Relaxed structures from a DFT study of an O vacancy in a stack of amorphous Al2O3 between Mo(110) electrodes

They can include metastable forms and reference structures, such as a clean host or a free molecule. Learned potentials proposed many of the starting structures, and made any amorphous part.

A periodic cell (Al66Mo80O98), relaxed in HSE06:
244
Lattice="10.3305 0 0 -0.961 10.8722 0 0.2817 -0.5914 27.2371" pbc="T T T"
Mo 5.818 7.633 0.005
Mo 3.22 8.214 0.043
Mo 8.313 9.551 0.031
Mo 1.257 0.727 0.068
Mo 8.942 1.401 0.096
Mo 3.639 2.804 0.109
Mo 8.74 4.195 0.07
Mo 6.091 4.962 0.134
Mo 0.825 6.142 0.1
Mo 8.543 6.857 0.102
Mo 5.455 10.533 0.073
Mo 7.03 8.644 2.145
Mo 7.778 0.504 2.201
Mo 5.105 1.184 2.208
Mo 2.495 1.823 2.172
Mo -0.131 2.512 2.218
Mo 7.524 3.171 2.22
Mo 4.89 3.893 2.186
Mo 2.271 4.539 2.212
Mo -0.34 5.174 2.202
Mo 7.303 5.941 2.222
Mo 4.634 6.605 2.227
Mo 2.004 7.227 2.189
Mo -0.629 7.924 2.216
Mo 4.376 9.335 2.166
Mo 1.77 9.972 2.172
Mo -0.851 10.646 2.215
Mo 3.928 0.142 4.401
Mo 1.307 0.777 4.439
Mo 8.972 1.476 4.43
Mo 6.332 2.174 4.413
Mo 3.682 2.843 4.44
Mo 1.058 3.487 4.388
Mo 8.738 4.203 4.429
Mo 6.088 4.883 4.433
Mo 3.452 5.545 4.414
Mo 0.818 6.229 4.412
Mo 8.489 6.928 4.38
Mo 5.834 7.622 4.418
Mo 3.203 8.297 4.43
Mo 0.591 8.946 4.42
Mo 8.244 9.647 4.438
Mo 5.604 10.326 4.41
Mo 5.154 1.131 6.64
Mo -0.127 2.507 6.635
Mo 7.572 3.209 6.644
Mo -0.358 5.189 6.559
Mo 7.274 5.892 6.607
Mo 4.669 6.629 6.622
Mo -0.606 7.938 6.619
Mo 7.031 8.652 6.617
Mo 4.398 9.31 6.638
Mo -0.862 10.662 6.614
Mo 7.788 0.491 6.66
Mo 2.501 1.833 6.665
Mo 4.913 3.856 6.691
Mo 2.271 4.571 6.658
Mo 2.017 7.249 6.654
Mo 1.774 9.96 6.672
Mo 8.551 6.878 8.595
Mo 5.781 7.573 8.72
Mo 0.537 9 8.748
Mo 3.907 0.122 8.814
Mo 9.168 1.471 8.758
Mo 3.735 2.793 8.817
Mo 0.967 3.633 8.848
Mo 8.806 4.235 8.815
Mo 3.377 5.434 8.757
Mo 3.204 8.155 8.83
Mo 1.375 0.721 8.884
Mo 6.26 2.116 8.919
Mo 5.996 4.946 8.866
Mo 0.679 6.293 8.921
Mo 8.262 9.63 8.923
Mo 5.661 10.425 8.879
O 7.213 3.719 9.94
O 9.795 3.04 10.209
O 2.671 4.004 10.229
O 1.357 7.721 10.339
O 4.439 7.799 10.693
O 4.007 -0.164 11.023
Al 7.819 0.595 11.021
O 1.201 0.993 10.969
Al 8.354 7.739 10.994
Al 4.481 9.572 11.114
Al 9.474 10.439 11.107
Al 4.919 1.503 11.175
O 5.603 5.027 11.154
Al 5.398 6.652 11.608
Al 6.986 4.015 11.708
O 8.013 2.251 11.896
Al 2.333 3.431 11.931
Al 2.551 0.363 11.976
O 3.383 2.018 11.972
O 7 7.305 12.033
Al 0.86 8.038 12.036
Al 9.669 3.234 12.143
O 8.6 4.745 12.125
O 0.493 9.744 12.152
O 9.066 -0.084 12.256
O 9.577 7.334 12.331
O 5.876 1.098 12.721
O 4.157 9.445 12.902
O 6.283 3.565 13.344
Al 9.048 5.921 13.347
O 4.952 6.928 13.329
O 3.148 4.202 13.411
O 1.952 7.623 13.402
Al 7.418 2.161 13.602
O 3.054 0.129 13.741
Al 4.86 0.154 13.797
Al 6.658 7.422 13.787
Al 3.658 8.03 13.777
O 9.082 2.957 13.998
Al 7.901 10.4 13.951
Al 4.739 3.763 14.232
O 0.222 5.72 14.258
O 7.016 8.987 14.261
Al 1.656 4.549 14.376
O 7.673 6.145 14.481
O 7.761 0.767 14.677
O 10.409 -0.261 14.852
Al 1.864 -0.261 14.982
O 4.566 2.27 15.145
Al 1.173 7.111 15.09
O 1.081 3.2 15.295
O 5.174 5.142 15.316
O 2.402 5.815 15.422
O 4.433 10.481 15.359
O 3.859 7.972 15.559
O 1.289 8.976 15.636
Al 9.598 3.315 15.689
Al 3.986 6.234 16.036
Al 6.98 -0.008 16.117
Al 6.843 5.39 16.095
O 2.076 1.022 16.192
O 7.929 3.879 16.225
Al 3.73 1.587 16.505
Al 9.931 -0.03 16.567
O 0.342 6.987 16.736
Al 3.709 9.452 16.699
O 7.484 9.957 16.69
O 9.825 1.74 16.881
O 6.743 6.96 16.932
Al 1.354 2.639 17.078
O 6.795 1.301 17.304
O 0.204 4.101 17.276
Al 0.76 8.576 17.393
O 4.27 0.251 17.504
Al 7.018 3.028 17.596
Al 6.782 8.549 17.609
O 5.268 9.56 17.594
O -0.274 9.995 17.601
O 3.102 2.803 17.691
O 6.026 4.448 17.664
O 4.051 6.24 17.739
Al 0.397 5.678 17.941
O 2.572 8.683 17.997
Al 5.708 0.366 18.65
Al 9.523 1.923 18.681
O 8.283 3.155 18.896
Al 5.279 5.498 18.89
O 1.739 6.186 18.995
Al 3.239 7.197 19.002
O 0.836 2.313 19.118
O 9.366 0.27 19.203
O 0.358 8.426 19.215
O 5.485 2.142 19.285
Al 3.899 2.908 19.287
O 9.565 5.896 19.253
O 7.352 8.568 19.305
Al -0.572 9.939 19.461
Al 2.169 9.635 19.608
Al 8.381 4.725 19.747
O 3.923 4.582 19.839
O 4.951 7.137 19.76
O 3.731 10.292 19.915
O 1.867 -0.08 20.054
O 6.906 0.309 20.058
O 6.689 5.174 20.071
Al 0.782 6.997 20.314
Al 7.377 10.151 20.374
O 2.39 8.141 20.548
Al 1.53 1.587 20.566
Al 6.429 7.645 20.626
O 3.188 2.123 20.738
Al 6.462 1.885 20.911
O 9.015 9.833 21.167
O 9.089 4.577 21.407
Al 3.206 5.02 21.436
O 6.25 9.197 21.447
Al 4.698 10.091 21.389
O 8.065 2.07 21.506
O 5.586 3.298 21.647
O -0.359 7.464 21.648
O 1.903 6.143 21.676
Al 6.149 4.98 21.918
O 7.253 6.615 21.909
O 0.531 2.028 22.013
O 4.585 5.853 22.149
O 5.379 0.852 22.177
Al 9.308 2.978 22.171
Al 8.951 6.171 22.166
Al 4.16 2.434 22.292
Al 2.631 7.721 22.364
O 3.885 8.972 22.51
O 2.909 3.75 22.624
Al -0.476 9.074 22.607
O 1.348 -0.279 23.475
O 1.224 8.318 23.502
Al 0.653 1.324 23.717
O 8.377 8.886 23.676
O 6.139 4.719 23.772
O 9.239 3.495 23.853
O 8.886 6.159 23.912
Al 4.774 5.978 23.965
O 5.854 7.407 24.031
O 5.743 10.231 24.013
Al 5.479 0.71 24.108
O 9.264 0.959 24.097
O 4.372 2.175 24.054
O 3.323 7.147 24.079
Al 7.593 7.345 24.225
Al 4.603 8.775 24.215
Al 2.355 3.952 24.329
Al 7.468 10.29 24.287
O 1.147 5.317 24.496
Al 1.502 9.813 24.737
O 3.307 10.243 24.734
O 6.702 1.958 24.766
O 1.459 2.495 24.762
Al 5.465 3.426 24.887
O 3.89 4.68 24.945
Al 9.72 4.894 24.936
Al 1.681 7.034 24.911
Al 8.443 2.362 25.028
O 7.754 7.448 26.011
O 7.511 10.152 26.044
O 4.95 8.445 26.052
Mo 4.161 -0.353 27.121
Mo 1.28 2.813 27.099
Mo 3.771 4.995 27.147
Mo 6.567 1.689 27.207
Mo 0.881 8.402 27.186

A periodic cell (Al66Mo80O98), relaxed in HSE06:
244
Lattice="10.3305 0 0 -0.961 10.8722 0 0.2817 -0.5914 27.2371" pbc="T T T"
Mo 5.823 7.624 0.005
Mo 3.221 8.201 0.043
Mo 8.317 9.543 0.032
Mo 1.258 0.717 0.066
Mo 8.946 1.397 0.094
Mo 3.641 2.795 0.108
Mo 8.74 4.187 0.061
Mo 6.098 4.954 0.133
Mo 0.827 6.131 0.098
Mo 8.546 6.849 0.1
Mo 5.459 10.529 0.075
Mo 7.032 8.634 2.144
Mo 7.779 0.494 2.2
Mo 5.106 1.175 2.208
Mo 2.496 1.813 2.171
Mo -0.131 2.503 2.214
Mo 7.527 3.162 2.219
Mo 4.892 3.882 2.185
Mo 2.272 4.529 2.21
Mo -0.338 5.165 2.2
Mo 7.306 5.931 2.221
Mo 4.636 6.594 2.225
Mo 2.006 7.217 2.188
Mo -0.627 7.914 2.216
Mo 4.378 9.326 2.164
Mo 1.771 9.962 2.171
Mo -0.85 10.638 2.215
Mo 3.929 0.13 4.4
Mo 1.306 0.765 4.438
Mo 8.973 1.464 4.429
Mo 6.333 2.162 4.411
Mo 3.682 2.831 4.437
Mo 1.058 3.476 4.386
Mo 8.739 4.191 4.427
Mo 6.089 4.871 4.43
Mo 3.453 5.533 4.412
Mo 0.818 6.218 4.41
Mo 8.49 6.916 4.379
Mo 5.835 7.61 4.416
Mo 3.203 8.286 4.427
Mo 0.591 8.934 4.419
Mo 8.245 9.634 4.438
Mo 5.606 10.314 4.408
Mo 5.153 1.116 6.636
Mo -0.129 2.494 6.633
Mo 7.571 3.195 6.641
Mo -0.36 5.176 6.557
Mo 7.274 5.877 6.605
Mo 4.669 6.615 6.617
Mo -0.605 7.924 6.621
Mo 7.032 8.639 6.617
Mo 4.397 9.296 6.637
Mo -0.861 10.648 6.616
Mo 7.788 0.476 6.66
Mo 2.5 1.82 6.663
Mo 4.913 3.841 6.687
Mo 2.269 4.559 6.652
Mo 2.016 7.236 6.651
Mo 1.772 9.946 6.671
Mo 8.553 6.863 8.596
Mo 3.378 5.426 8.745
Mo 5.781 7.555 8.716
Mo 3.902 0.106 8.807
Mo 9.166 1.455 8.755
Mo 3.732 2.778 8.807
Mo 0.962 3.619 8.841
Mo 8.805 4.22 8.816
Mo 3.208 8.139 8.824
Mo 0.539 8.982 8.751
Mo 1.369 0.708 8.88
Mo 6.26 2.099 8.912
Mo 5.995 4.93 8.861
Mo 0.678 6.283 8.929
Mo 8.259 9.614 8.927
Mo 5.655 10.407 8.881
O 7.21 3.7 9.934
O 9.795 3.023 10.214
O 2.67 4.008 10.208
O 1.35 7.687 10.367
O 4.436 7.777 10.687
O 3.996 -0.185 11.012
Al 7.83 0.549 11.019
O 1.182 0.984 10.967
Al 8.35 7.717 10.998
Al 4.462 9.546 11.113
Al 9.472 10.417 11.109
Al 4.931 1.471 11.157
O 5.594 5.004 11.15
Al 5.394 6.63 11.604
Al 6.973 3.984 11.701
O 3.389 2.004 11.909
O 7.996 2.21 11.883
Al 2.355 3.416 11.894
Al 2.538 0.36 11.96
O 7 7.265 12.036
Al 9.646 3.192 12.141
O 8.591 4.709 12.117
Al 0.841 8.025 12.056
O 0.5 9.728 12.137
O 9.08 -0.103 12.275
O 9.57 7.306 12.347
O 5.852 1.074 12.725
O 4.085 9.417 12.896
O 6.285 3.535 13.335
Al 9.033 5.883 13.337
O 4.94 6.921 13.32
O 3.175 4.16 13.373
O 1.895 7.63 13.492
Al 7.399 2.112 13.592
O 3.011 0.2 13.729
Al 4.813 0.133 13.779
Al 6.654 7.396 13.791
Al 3.646 8.009 13.807
O 9.064 2.909 13.981
Al 7.919 10.379 13.975
Al 4.752 3.75 14.229
O 0.214 5.621 14.236
O 7.029 8.96 14.249
Al 1.652 4.42 14.308
O 7.679 6.125 14.484
O 7.745 0.729 14.683
O 10.442 -0.29 14.894
Al 1.903 -0.137 15.061
Al 1.207 6.904 15.053
O 4.563 2.299 15.185
O 1.038 3.147 15.279
O 5.191 5.128 15.303
O 4.376 10.472 15.335
O 2.426 5.666 15.397
O 3.834 7.899 15.568
Al 9.578 3.281 15.675
O 1.64 9.294 15.853
Al 3.986 6.179 16.044
Al 6.917 -0.047 16.121
Al 6.84 5.379 16.099
O 7.922 3.865 16.212
O 2.07 1.133 16.261
Al 9.888 -0.034 16.591
Al 3.74 1.645 16.562
Al 3.526 9.473 16.631
O 0.439 7.078 16.665
O 7.447 9.943 16.688
O 9.782 1.744 16.884
O 6.702 6.957 16.913
Al 1.358 2.688 17.099
O 0.222 4.151 17.242
O 6.763 1.29 17.292
Al 0.842 8.654 17.398
O 4.234 0.28 17.536
O 5.194 9.565 17.532
Al 7.01 3.012 17.581
Al 6.708 8.546 17.593
O -0.292 9.997 17.598
O 3.11 2.873 17.727
O 6.035 4.447 17.666
O 4.018 6.185 17.748
Al 0.367 5.733 17.919
O 2.608 8.667 18.083
Al 5.69 0.351 18.642
Al 9.509 1.921 18.679
O 8.269 3.146 18.883
Al 5.268 5.481 18.896
O 1.701 6.201 19.011
Al 3.239 7.18 18.999
O 0.823 2.328 19.107
O 9.453 5.928 19.129
O 9.363 0.267 19.194
O 0.365 8.436 19.208
O 5.481 2.144 19.292
Al 3.902 2.918 19.317
O 7.302 8.573 19.286
Al -0.571 9.942 19.453
Al 2.184 9.646 19.644
Al 8.357 4.73 19.709
O 4.939 7.128 19.755
O 3.914 4.591 19.867
O 3.739 10.303 19.945
O 1.863 -0.071 20.052
O 6.909 0.314 20.054
O 6.667 5.151 20.081
Al 0.828 7.054 20.347
Al 7.368 10.142 20.355
Al 1.523 1.596 20.554
Al 6.414 7.648 20.621
O 2.371 8.162 20.601
O 3.18 2.122 20.752
Al 6.456 1.891 20.904
O 9.006 9.826 21.154
O 9.125 4.6 21.356
Al 4.708 10.097 21.41
O 8.055 2.11 21.496
Al 3.204 5.022 21.461
O 6.253 9.196 21.452
O -0.356 7.473 21.644
O 5.568 3.295 21.656
O 1.91 6.152 21.698
Al 6.14 4.975 21.917
O 7.251 6.614 21.892
O 0.524 2.032 22
Al 9.315 3.004 22.144
Al 8.949 6.175 22.143
O 5.383 0.854 22.193
O 4.585 5.859 22.164
Al 4.153 2.429 22.305
Al 2.641 7.725 22.395
O 3.897 8.973 22.529
O 2.904 3.748 22.64
Al -0.483 9.083 22.6
O 1.346 -0.279 23.463
O 1.227 8.317 23.523
Al 0.648 1.327 23.703
O 8.379 8.888 23.674
O 9.241 3.503 23.832
O 6.144 4.717 23.773
O 8.89 6.158 23.892
Al 4.784 5.978 23.976
O 5.864 7.408 24.035
O 5.745 10.232 24.023
Al 5.48 0.711 24.117
O 9.262 0.959 24.093
O 4.368 2.173 24.068
O 3.33 7.147 24.099
Al 7.602 7.343 24.224
Al 4.612 8.774 24.227
Al 2.356 3.947 24.345
Al 7.471 10.29 24.29
O 1.151 5.316 24.504
Al 1.497 9.815 24.739
O 3.306 10.243 24.744
O 6.705 1.96 24.765
O 1.452 2.488 24.759
Al 5.468 3.425 24.889
O 3.896 4.679 24.95
Al 9.72 4.896 24.926
Al 1.683 7.03 24.924
Al 8.447 2.368 25.013
O 7.761 7.441 26.009
O 7.517 10.146 26.046
O 4.955 8.439 26.058
Mo 4.164 -0.36 27.118
Mo 1.282 2.804 27.096
Mo 3.774 4.988 27.147
Mo 6.572 1.681 27.206
Mo 0.881 8.396 27.191

A periodic cell (Al66Mo80O98, net moment 0.9 μB), relaxed in HSE06:
244
Lattice="10.3305 0 0 -0.961 10.8722 0 0.2817 -0.5914 27.2371" pbc="T T T"
Mo 5.807 7.645 0.004
Mo 3.208 8.22 0.036
Mo 8.299 9.56 0.037
Mo 1.247 0.74 0.069
Mo 8.932 1.42 0.098
Mo 3.626 2.815 0.103
Mo 8.729 4.208 0.068
Mo 6.095 4.974 0.129
Mo 0.812 6.163 0.102
Mo 8.537 6.875 0.103
Mo 5.45 10.544 0.076
Mo 7.022 8.663 2.143
Mo 7.769 0.516 2.204
Mo 5.091 1.196 2.2
Mo 2.483 1.839 2.174
Mo -0.142 2.525 2.216
Mo 7.517 3.184 2.217
Mo 4.883 3.908 2.18
Mo 2.258 4.552 2.205
Mo -0.347 5.188 2.204
Mo 7.293 5.957 2.218
Mo 4.625 6.621 2.219
Mo 1.99 7.245 2.189
Mo -0.643 7.937 2.219
Mo 4.364 9.354 2.165
Mo 1.758 9.984 2.164
Mo -0.858 10.662 2.215
Mo 3.92 0.163 4.408
Mo 1.295 0.799 4.439
Mo 8.966 1.491 4.429
Mo 6.33 2.186 4.407
Mo 3.674 2.86 4.429
Mo 1.049 3.505 4.394
Mo 8.733 4.219 4.43
Mo 6.082 4.897 4.419
Mo 3.44 5.568 4.403
Mo 0.805 6.254 4.408
Mo 8.492 6.944 4.376
Mo 5.826 7.641 4.418
Mo 3.189 8.323 4.417
Mo 0.581 8.969 4.423
Mo 8.236 9.664 4.444
Mo 5.598 10.343 4.406
Mo 5.149 1.144 6.631
Mo 7.584 3.197 6.633
Mo 4.902 3.867 6.648
Mo 2.254 4.593 6.637
Mo -0.362 5.195 6.577
Mo 7.26 5.903 6.607
Mo 4.646 6.671 6.584
Mo 2 7.27 6.645
Mo -0.617 7.958 6.623
Mo 7.021 8.681 6.615
Mo 4.39 9.333 6.646
Mo -0.878 10.691 6.625
Mo 7.781 0.503 6.665
Mo 2.489 1.861 6.674
Mo -0.131 2.53 6.654
Mo 1.761 9.983 6.672
Mo 8.544 6.899 8.586
Mo 6.023 5.004 8.692
Mo 3.396 5.481 8.719
Mo 3.899 0.159 8.799
Mo 9.156 1.517 8.783
Mo 3.74 2.821 8.771
Mo 5.765 7.556 8.751
Mo 3.192 8.157 8.82
Mo 0.518 9.035 8.755
Mo 1.378 0.752 8.896
Mo 6.305 2.2 8.917
Mo 0.953 3.674 8.902
Mo 8.762 4.243 8.851
Mo 0.671 6.305 8.924
Mo 8.256 9.649 8.943
Mo 5.64 10.444 8.889
O 7.089 3.9 10.034
O 2.759 4.131 10.233
O 9.783 3.07 10.28
O 1.326 7.748 10.337
O 4.365 7.77 10.7
O 4.002 -0.179 11.02
Al 7.855 0.554 11
O 1.238 1.051 10.983
Al 8.309 7.696 10.989
Al 5.081 1.356 11.099
Al 4.452 9.516 11.112
Al -0.811 10.479 11.124
Al 5.314 6.489 11.477
O 5.17 4.717 11.632
Al 3.585 3.809 11.76
Al 6.883 3.94 11.822
O 3.631 2.081 11.895
O 7.916 2.239 11.886
O 6.966 7.021 11.947
Al 2.599 0.485 11.97
Al 0.828 8.075 12.033
Al 9.505 3.188 12.156
O 8.5 4.708 12.199
O 0.522 9.793 12.179
O 9.104 -0.02 12.266
O 9.544 7.339 12.336
O 5.938 1.004 12.749
O 4.108 9.4 12.898
O 4.912 6.893 13.249
Al 9.039 5.912 13.351
O 1.92 7.6 13.392
O 6.326 3.463 13.508
O 3.243 4.19 13.474
Al 7.404 2.033 13.627
O 3.074 0.225 13.733
Al 6.616 7.321 13.687
Al 4.872 0.08 13.784
Al 3.639 7.97 13.751
Al 7.925 10.337 13.931
O 9.076 2.835 13.993
O 7.06 8.892 14.07
O 0.233 5.674 14.233
Al 4.813 3.755 14.391
Al 1.691 4.509 14.359
O 7.672 6.137 14.498
O 7.78 0.668 14.709
O 10.424 -0.301 14.842
Al 1.88 -0.259 14.958
Al 1.172 7.083 15.071
O 4.596 2.303 15.296
O 1.088 3.166 15.266
O 5.216 5.197 15.348
O 2.415 5.794 15.405
O 4.428 10.464 15.367
O 3.87 7.954 15.54
O 1.322 8.979 15.625
Al 9.606 3.273 15.666
Al 3.984 6.238 16.047
Al 6.887 5.397 16.115
Al 6.975 -0.051 16.152
O 2.075 1.001 16.203
O 7.954 3.868 16.223
Al 9.928 -0.063 16.547
Al 3.716 1.558 16.567
O 0.354 6.973 16.716
Al 3.705 9.427 16.697
O 7.493 9.885 16.651
O 9.824 1.711 16.872
O 6.788 6.921 17.012
Al 1.347 2.614 17.085
O 6.82 1.27 17.329
O 0.223 4.083 17.252
Al 0.769 8.564 17.38
O 4.273 0.214 17.531
Al 7.031 3.009 17.582
Al 6.799 8.524 17.635
O 5.28 9.538 17.586
O -0.28 9.972 17.591
O 3.077 2.773 17.735
O 6.034 4.42 17.669
O 4.054 6.226 17.746
Al 0.399 5.659 17.929
O 2.579 8.657 17.995
Al 5.712 0.35 18.672
Al 9.509 1.891 18.675
O 8.286 3.137 18.889
Al 5.297 5.487 18.888
O 1.737 6.169 18.991
Al 3.241 7.176 19.014
O 0.816 2.291 19.12
O 9.355 0.239 19.191
O 9.56 5.875 19.229
O 0.359 8.408 19.204
O 5.474 2.117 19.302
Al 3.898 2.9 19.311
O 7.36 8.559 19.328
Al -0.571 9.919 19.453
Al 2.178 9.623 19.602
Al 8.384 4.707 19.744
O 3.928 4.578 19.845
O 4.959 7.125 19.763
O 3.741 10.267 19.926
O 1.871 -0.093 20.038
O 6.91 0.297 20.079
O 6.694 5.155 20.08
Al 0.785 6.987 20.311
Al 7.383 10.136 20.389
O 2.388 8.128 20.546
Al 1.522 1.57 20.565
Al 6.428 7.635 20.641
O 3.177 2.113 20.754
Al 6.455 1.877 20.924
O 9.027 9.831 21.169
O 9.102 4.574 21.403
Al 3.209 5.013 21.443
Al 4.705 10.083 21.404
O 8.059 2.08 21.507
O 6.256 9.185 21.465
O -0.361 7.456 21.642
O 5.574 3.289 21.655
O 1.904 6.135 21.675
Al 6.148 4.969 21.924
O 7.253 6.603 21.917
O 0.528 2.018 22.014
O 5.374 0.845 22.186
Al 9.311 2.976 22.172
O 4.587 5.848 22.155
Al 8.953 6.163 22.169
Al 4.151 2.426 22.305
Al 2.629 7.713 22.366
O 3.883 8.963 22.514
O 2.907 3.748 22.633
Al -0.47 9.067 22.611
O 1.35 -0.282 23.48
O 1.219 8.314 23.497
Al 0.653 1.321 23.721
O 8.377 8.887 23.675
O 6.138 4.712 23.777
O 9.238 3.497 23.852
O 8.886 6.16 23.914
Al 4.774 5.974 23.971
O 5.852 7.404 24.037
O 5.741 10.228 24.013
Al 5.476 0.706 24.117
O 9.261 0.96 24.096
O 4.366 2.169 24.065
O 3.319 7.141 24.08
Al 7.592 7.345 24.225
Al 4.6 8.772 24.218
Al 2.351 3.954 24.337
Al 7.467 10.291 24.289
O 1.144 5.319 24.493
Al 1.5 9.808 24.743
O 3.304 10.241 24.734
O 6.701 1.957 24.765
O 1.454 2.496 24.764
Al 5.46 3.421 24.893
O 3.89 4.676 24.949
Al 9.719 4.895 24.939
Al 1.678 7.033 24.915
Al 8.441 2.365 25.027
O 7.748 7.461 26.01
O 7.505 10.165 26.047
O 4.944 8.454 26.052
Mo 4.155 -0.341 27.127
Mo 1.274 2.826 27.105
Mo 6.56 1.705 27.204
Mo 3.758 5.016 27.153
Mo 0.873 8.422 27.18
